Relaxed structures: I4/mmm VNi3(112) on C2/c Y2GeO5(20-1)

6 cells of VNi3(112) on 2 of Y2GeO5(20-1), with [1-10] along [112]; the film is strained by −1.7% and −2.1% in the plane and +1.3% along its normal. The learned potential PET-MAD placed the film on the substrate, for up to three pairs of terminations. DFT then relaxed up to 6 Å on each side of the interface, with the rest of the substrate held and the rest of the film rigid, and the same atoms of each slab alone.

The interface (20 Ge, 108 Ni, 100 O, 36 V and 40 Y atoms), relaxed in r2SCAN+rVV10:
304
Lattice="3.4019 9.0443 0 -13.6074 0 0 0 0 43.2" pbc="T T F"
O -6.503 5.425 6.903
O 0.301 5.425 6.903
O -7.131 1.491 7.626
O -0.327 1.491 7.626
Y -11.846 0.901 7.997
Y -5.043 0.901 7.997
O -11.832 3.167 8.04
O -5.029 3.167 8.04
O -7.276 7.994 7.995
O -0.472 7.994 7.995
Ge -6.146 6.602 8.095
Ge 0.658 6.602 8.095
Y -7.147 3.691 8.154
Y -0.344 3.691 8.154
O -9.282 4.53 8.457
O -2.478 4.53 8.457
O -4.568 7.182 8.67
O 2.235 7.182 8.67
O -10.018 1.698 9.037
O -3.215 1.698 9.037
Ge -10.463 3.412 9.095
Ge -3.66 3.412 9.095
Y -9.028 6.673 9.15
Y -2.224 6.673 9.15
Y -8.188 0.47 9.216
Y -1.384 0.47 9.216
O -6.828 5.78 9.558
O -0.024 5.78 9.558
O -9.391 8.91 9.611
O -2.587 8.91 9.611
O -7.651 2.582 10.124
O -0.847 2.582 10.124
O -11.058 3.972 10.635
O -4.254 3.972 10.635
O -9.556 6.583 11.193
O -2.752 6.583 11.193
Y -5.127 5.991 11.356
Y 1.677 5.991 11.356
O -4.803 8.642 11.489
O 2.001 8.642 11.489
Ge -7.431 2.994 11.786
Ge -0.627 2.994 11.786
Y -9.342 8.83 11.822
Y -2.539 8.83 11.822
O -10.734 0.806 11.99
O -3.93 0.806 11.99
O -6.724 4.545 12.163
O 0.079 4.545 12.163
O -6.792 7.137 12.441
O 0.011 7.137 12.441
O -6.314 1.869 12.499
O 0.49 1.869 12.499
Ge -6.157 8.757 12.649
Ge 0.647 8.757 12.649
Y -11.097 2.922 12.659
Y -4.293 2.922 12.659
O -8.838 3.102 12.855
O -2.034 3.102 12.855
Y -8.556 5.701 12.978
Y -1.752 5.701 12.978
O -10.876 5.162 13.197
O -4.072 5.162 13.197
O -9.151 7.795 13.782
O -2.347 7.795 13.782
O -9.151 0.207 14.26
O -2.347 0.207 14.26
O -10.876 2.84 14.845
O -4.072 2.84 14.845
Y -8.556 2.301 15.064
Y -1.752 2.301 15.064
O -8.838 4.899 15.187
O -2.034 4.899 15.187
Y -11.097 5.08 15.383
Y -4.293 5.08 15.383
Ge -9.558 8.29 15.393
Ge -2.755 8.29 15.393
O -6.314 6.133 15.543
O 0.49 6.133 15.543
O -6.792 0.865 15.6
O 0.011 0.865 15.6
O -6.815 3.41 16.074
O -0.012 3.41 16.074
O -10.695 7.186 16.132
O -3.892 7.186 16.132
Ge -7.451 5.029 16.282
Ge -0.647 5.029 16.282
Y -5.913 8.239 16.291
Y 0.891 8.239 16.291
O -8.171 8.419 16.488
O -1.368 8.419 16.488
Y -11.855 1.973 16.611
Y -5.051 1.973 16.611
O -9.535 1.435 16.83
O -2.731 1.435 16.83
O -11.26 4.068 17.415
O -4.457 4.068 17.415
O -7.859 5.524 17.893
O -1.055 5.524 17.893
O -6.133 8.157 18.477
O 0.67 8.157 18.477
Y -8.453 7.618 18.696
Y -1.649 7.618 18.696
O -11.573 1.172 18.819
O -4.769 1.172 18.819
Y -9.315 1.353 19.016
Y -2.511 1.353 19.016
Ge -10.853 4.562 19.025
Ge -4.049 4.562 19.025
O -7.293 2.406 19.176
O -0.49 2.406 19.176
O -10.226 6.183 19.233
O -3.415 6.178 19.256
O -9.714 3.459 19.74
O -2.88 3.467 19.7
O -3.388 8.715 19.683
O -10.185 8.728 19.782
Ge -12.962 1.314 19.918
Ge -6.167 1.291 19.893
Y -7.664 4.495 19.868
Y -0.916 4.536 19.912
O -5.412 4.672 20.143
O 1.349 4.717 20.098
Y -5.142 7.268 20.331
Y 1.626 7.28 20.293
O -7.464 6.752 20.462
O -0.702 6.768 20.519
O -2.602 0.23 20.935
O -8.961 0.36 21.129
O -5.905 1.791 21.526
O -12.598 1.861 21.512
O -7.432 4.394 22.019
O -0.722 4.536 22.113
Y -11.927 3.972 22.238
Y -5.247 3.888 22.431
Ge -2.94 0.882 22.5
O -3.468 2.555 22.511
Ge -9.699 0.85 22.629
O -10.281 2.487 22.607
O -5.467 6.268 22.585
O 1.327 6.404 22.589
Y -7.908 6.593 22.596
Y -0.911 6.718 22.711
O -10.016 5.1 22.87
O -3.105 7.496 22.855
O -9.887 7.673 23.025
O -7.482 8.732 23.069
O -1.361 1.19 23.181
O -0.768 8.933 23.236
Y -6.282 0.648 23.371
Y -12.866 0.709 23.472
Y -1.679 3.328 23.594
Y -8.56 3.532 23.6
Ge -10.901 6.413 23.81
O -8.478 1.167 23.91
O -3.401 4.884 23.931
Ge -4.266 6.6 23.908
O 0.651 3.041 24.02
O -6.278 2.805 24.065
O -7.883 5.557 24.704
O 1.484 8.298 24.907
V 0.888 3.281 25.77
Ni -6.312 2.223 25.905
V -3.098 4.871 25.901
Ni 1.704 5.53 25.932
V -8.763 1.671 26.034
Ni -9.519 5.987 26.012
Ni -2.381 0.749 26.147
Ni -3.883 2.588 26.15
Ni -0.718 5.23 26.088
V -7.056 6.334 26.12
Ni -4.696 6.73 26.092
Ni -2.232 7.106 26.065
Ni 0.127 7.458 26.088
Ni -11.176 1.411 26.194
Ni -10.368 3.655 26.164
Ni -7.982 4.037 26.212
Ni -5.502 4.442 26.225
V 2.581 7.883 26.202
Ni -8.638 8.27 26.236
Ni -6.256 8.57 26.174
Ni -3.782 8.931 26.191
V -4.774 0.317 26.264
Ni 0.06 1.109 26.277
Ni -1.521 2.993 26.275
Ni -7.442 1.369 28.054
Ni -5.067 1.736 28.139
V -2.66 2.101 28.144
V -6.627 3.606 28.148
Ni 0.628 4.72 28.067
V -10.611 5.097 28.077
Ni -8.179 5.49 28.148
Ni -3.368 6.248 28.125
V -0.97 6.609 28.07
Ni 1.465 6.975 28.14
Ni -1.097 0.19 28.219
V -12.293 0.577 28.191
Ni -9.857 0.955 28.18
Ni -0.242 2.489 28.24
Ni -11.459 2.832 28.172
Ni -9.034 3.194 28.166
Ni -4.185 3.995 28.175
Ni -1.795 4.393 28.177
Ni -5.756 5.868 28.154
Ni -9.712 7.331 28.212
Ni -7.327 7.732 28.232
V -4.944 8.14 28.16
Ni -2.499 8.501 28.197
Ni -0.081 8.866 28.166
Ni -10.986 0.093 30.237
Ni -8.568 0.473 30.197
V -6.173 0.847 30.215
Ni -3.768 1.22 30.206
Ni -1.359 1.592 30.227
Ni -12.55 1.972 30.228
V -10.154 2.359 30.197
Ni -7.731 2.723 30.191
Ni -5.323 3.106 30.203
Ni -2.912 3.486 30.212
V -0.505 3.87 30.202
Ni -11.712 4.236 30.178
Ni -9.3 4.614 30.18
Ni -6.88 4.988 30.198
V -4.461 5.369 30.207
Ni -2.072 5.75 30.202
Ni 0.335 6.112 30.173
Ni -10.861 6.488 30.203
V -8.442 6.866 30.231
Ni -6.023 7.248 30.222
Ni -3.623 7.626 30.21
Ni -1.209 7.996 30.207
V 1.195 8.364 30.232
Ni -9.999 8.748 30.227
Ni -4.888 0.352 32.249
V -0.075 1.106 32.238
Ni -8.856 1.86 32.249
V -4.043 2.613 32.238
Ni 0.782 3.367 32.249
V -8.012 4.12 32.238
Ni -3.187 4.875 32.249
V 1.626 5.628 32.238
Ni -7.155 6.382 32.249
V -2.342 7.135 32.238
Ni 2.483 7.889 32.249
V -6.311 8.643 32.238
Ni -2.483 0.729 32.253
Ni -11.271 1.483 32.253
Ni -6.451 2.237 32.253
Ni -1.633 2.99 32.253
Ni -10.42 3.744 32.253
Ni -5.602 4.497 32.253
Ni -0.782 5.251 32.253
Ni -9.57 6.005 32.253
Ni -4.751 6.759 32.253
Ni 0.068 7.512 32.253
Ni -8.719 8.266 32.253
Ni -3.901 9.02 32.253
Ni -1.196 0.242 34.273
Ni -12.396 0.616 34.307
Ni -9.986 0.987 34.271
V -7.561 1.362 34.327
Ni -5.165 1.749 34.273
Ni -2.757 2.124 34.307
Ni -0.348 2.494 34.271
V -11.53 2.87 34.327
Ni -9.134 3.257 34.273
Ni -6.726 3.631 34.307
Ni -4.316 4.002 34.271
V -1.891 4.377 34.327
Ni 0.505 4.764 34.273
Ni -10.695 5.138 34.307
Ni -8.285 5.509 34.271
V -5.86 5.884 34.327
Ni -3.464 6.271 34.273
Ni -1.056 6.646 34.307
Ni 1.353 7.016 34.271
V -9.829 7.392 34.327
Ni -7.433 7.779 34.273
Ni -5.025 8.153 34.307
Ni -2.615 8.524 34.271
V -0.19 8.899 34.327
V -11.107 0.122 36.26
Ni -8.672 0.507 36.302
Ni -6.27 0.87 36.33
Ni -3.864 1.23 36.3
V -1.468 1.629 36.26
Ni -12.641 2.014 36.302
Ni -10.239 2.377 36.33
Ni -7.832 2.737 36.3
V -5.437 3.137 36.26
Ni -3.003 3.522 36.302
Ni -0.6 3.885 36.33
Ni -11.801 4.244 36.3
V -9.406 4.644 36.26
Ni -6.971 5.029 36.302
Ni -4.569 5.392 36.33
Ni -2.163 5.752 36.3
V 0.233 6.152 36.26
Ni -10.94 6.536 36.302
Ni -8.538 6.899 36.33
Ni -6.131 7.259 36.3
V -3.736 7.659 36.26
Ni -1.302 8.044 36.302
Ni 1.101 8.407 36.33
Ni -10.1 8.766 36.3

The strained slab of I4/mmm VNi3(112) alone (108 Ni and 36 V atoms), relaxed in r2SCAN+rVV10:
144
Lattice="3.4019 9.0443 0 -13.6074 0 0 0 0 24" pbc="T T F"
Ni -2.397 0.724 6.91
Ni 0.022 1.064 6.854
Ni -11.204 1.418 6.909
Ni -6.366 2.231 6.91
Ni -3.946 2.571 6.854
Ni -1.565 2.925 6.909
Ni -10.335 3.738 6.91
Ni -7.915 4.079 6.854
Ni -5.534 4.433 6.909
Ni -0.696 5.246 6.91
Ni 1.723 5.586 6.854
Ni -9.503 5.94 6.909
Ni -4.665 6.753 6.91
Ni -2.246 7.094 6.854
Ni 0.136 7.447 6.909
Ni -8.634 8.261 6.91
Ni -6.215 8.601 6.854
Ni -3.833 8.955 6.909
V -4.799 0.311 6.97
V -8.767 1.818 6.97
V 0.871 3.326 6.97
V -3.098 4.833 6.97
V -7.066 6.34 6.97
V 2.572 7.848 6.97
Ni -1.085 0.192 8.946
V -12.308 0.578 8.864
Ni -9.876 0.943 8.947
Ni -7.465 1.322 8.913
Ni -5.054 1.699 8.946
V -2.669 2.085 8.864
Ni -0.237 2.451 8.947
Ni -11.433 2.829 8.913
Ni -9.023 3.207 8.946
V -6.638 3.592 8.864
Ni -4.206 3.958 8.947
Ni -1.795 4.337 8.913
Ni 0.616 4.714 8.946
V -10.607 5.1 8.864
Ni -8.175 5.465 8.947
Ni -5.764 5.844 8.913
Ni -3.353 6.221 8.946
V -0.969 6.607 8.864
Ni 1.464 6.973 8.947
Ni -9.733 7.351 8.913
Ni -7.322 7.729 8.946
V -4.937 8.114 8.864
Ni -2.505 8.48 8.947
Ni -0.094 8.859 8.913
Ni -11.006 0.079 10.978
Ni -8.588 0.451 10.969
V -6.177 0.83 10.989
Ni -3.768 1.209 10.97
Ni -1.368 1.587 10.978
Ni -12.556 1.959 10.969
V -10.146 2.338 10.989
Ni -7.737 2.716 10.97
Ni -5.336 3.094 10.978
Ni -2.918 3.466 10.969
V -0.507 3.845 10.989
Ni -11.706 4.223 10.97
Ni -9.305 4.601 10.978
Ni -6.887 4.973 10.969
V -4.476 5.352 10.989
Ni -2.067 5.731 10.97
Ni 0.333 6.109 10.978
Ni -10.856 6.481 10.969
V -8.445 6.86 10.989
Ni -6.036 7.238 10.97
Ni -3.635 7.616 10.978
Ni -1.217 7.988 10.969
V 1.193 8.367 10.989
Ni -10.005 8.745 10.97
Ni -4.896 0.341 13.015
Ni -2.491 0.718 13.018
V -0.083 1.094 13.003
Ni -11.28 1.471 13.019
Ni -8.865 1.849 13.015
Ni -6.46 2.225 13.018
V -4.052 2.602 13.003
Ni -1.641 2.979 13.019
Ni 0.774 3.356 13.015
Ni -10.429 3.733 13.018
V -8.021 4.109 13.003
Ni -5.61 4.486 13.019
Ni -3.195 4.863 13.015
Ni -0.79 5.24 13.018
V 1.618 5.616 13.003
Ni -9.579 5.993 13.019
Ni -7.164 6.371 13.015
Ni -4.759 6.747 13.018
V -2.351 7.124 13.003
Ni 0.06 7.501 13.019
Ni 2.475 7.878 13.015
Ni -8.728 8.255 13.018
V -6.32 8.631 13.003
Ni -3.909 9.008 13.019
Ni -1.204 0.231 15.038
Ni -9.994 0.975 15.037
Ni -5.173 1.738 15.038
Ni -0.356 2.483 15.037
Ni -9.142 3.245 15.038
Ni -4.325 3.99 15.037
Ni 0.496 4.753 15.038
Ni -8.293 5.497 15.037
Ni -3.472 6.26 15.038
Ni 1.345 7.005 15.037
Ni -7.441 7.768 15.038
Ni -2.624 8.512 15.037
Ni -12.404 0.605 15.073
V -7.57 1.351 15.092
Ni -2.765 2.112 15.073
V -11.538 2.858 15.092
Ni -6.734 3.62 15.073
V -1.9 4.366 15.092
Ni -10.703 5.127 15.073
V -5.869 5.873 15.092
Ni -1.065 6.634 15.073
V -9.838 7.38 15.092
Ni -5.033 8.142 15.073
V -0.199 8.888 15.092
V -11.115 0.111 17.025
V -1.477 1.618 17.025
V -5.446 3.125 17.025
V -9.414 4.633 17.025
V 0.224 6.14 17.025
V -3.745 7.647 17.025
Ni -8.681 0.495 17.067
Ni -6.279 0.858 17.095
Ni -3.872 1.218 17.066
Ni -12.65 2.003 17.067
Ni -10.247 2.366 17.095
Ni -7.841 2.725 17.066
Ni -3.011 3.51 17.067
Ni -0.609 3.873 17.095
Ni -11.81 4.233 17.066
Ni -6.98 5.018 17.067
Ni -4.578 5.38 17.095
Ni -2.171 5.74 17.066
Ni -10.949 6.525 17.067
Ni -8.546 6.888 17.095
Ni -6.14 7.248 17.066
Ni -1.31 8.032 17.067
Ni 1.092 8.395 17.095
Ni -10.109 8.755 17.066
